Relaxed surfaces of KHoSe2 (R-3m)

Miller indices refer to the conventional cell with roughly a = 4.2 Å, c = 23.0 Å. A slab's termination, or an adsorbate's site, needn't be the most stable one. Unless it was free, the lattice is the bulk crystal's, which may come from another functional.

A (10-14) slab (3 Ho, 3 K and 6 Se atoms), relaxed in r2SCAN+rVV10:
12
Lattice="4.1469 0 0 0 8.9398 0 0 0 21.976" pbc="T T F"
K 2.073 3.103 7.705
Se 0 5.681 7.764
Se 0 0.53 8.128
Ho 2.073 7.486 8.239
Ho 0 0.623 10.988
Se 2.073 2.589 10.996
K 0 5.093 10.988
Se 2.073 7.596 10.98
Ho 2.073 2.699 13.737
Se 0 0.715 13.848
Se 0 4.504 14.212
K 2.073 7.083 14.271

A (10-14) slab with CO added as an adsorbate (1 C, 6 Ho, 6 K, 1 O and 12 Se atoms), relaxed in r2SCAN+rVV10 with the first 14 atoms held:
26
Lattice="8.2937 0 0 0 8.9398 0 0 0 21.976" pbc="T T F"
K 2.073 3.103 6.455
K 6.22 3.103 6.455
Se 0 5.681 6.514
Se 4.147 5.681 6.514
Se 0 0.53 6.878
Se 4.147 0.53 6.878
Ho 2.073 7.486 6.989
Ho 6.22 7.486 6.989
Ho 0 0.623 9.738
Ho 4.147 0.623 9.738
K 0 5.093 9.738
K 4.147 5.093 9.738
Se 2.073 7.596 9.73
Se 6.22 7.596 9.73
Se 2.072 2.575 9.715
Se 6.22 2.594 9.753
Ho 2.084 2.714 12.503
Ho 6.218 2.695 12.488
Se 4.156 0.715 12.604
Se 8.28 0.714 12.604
Se 4.153 4.516 12.982
Se 8.289 4.509 12.993
K 2.074 7.096 13.017
K 6.219 7.092 13.029
C 1.83 2.391 15.018
O 1.66 2.271 16.127

A (10-14) slab with CO added as an adsorbate (1 C, 6 Ho, 6 K, 1 O and 12 Se atoms), relaxed in r2SCAN+rVV10 with the first 14 atoms held:
26
Lattice="8.2937 0 0 0 8.9398 0 0 0 21.976" pbc="T T F"
K 2.073 3.103 6.455
K 6.22 3.103 6.455
Se 0 5.681 6.514
Se 4.147 5.681 6.514
Se 0 0.53 6.878
Se 4.147 0.53 6.878
Ho 2.073 7.486 6.989
Ho 6.22 7.486 6.989
Ho 0 0.623 9.738
Ho 4.147 0.623 9.738
K 0 5.093 9.738
K 4.147 5.093 9.738
Se 2.073 7.596 9.73
Se 6.22 7.596 9.73
Se 2.073 2.591 9.744
Se 6.22 2.591 9.747
Ho 2.073 2.693 12.481
Ho 6.219 2.695 12.488
Se 4.148 0.716 12.595
Se 8.291 0.717 12.596
Se 0 4.5 12.968
Se 4.144 4.5 12.97
K 6.219 7.084 13.031
K 2.073 7.097 13.05
C 2.064 5.509 15.679
O 2.062 4.657 16.417
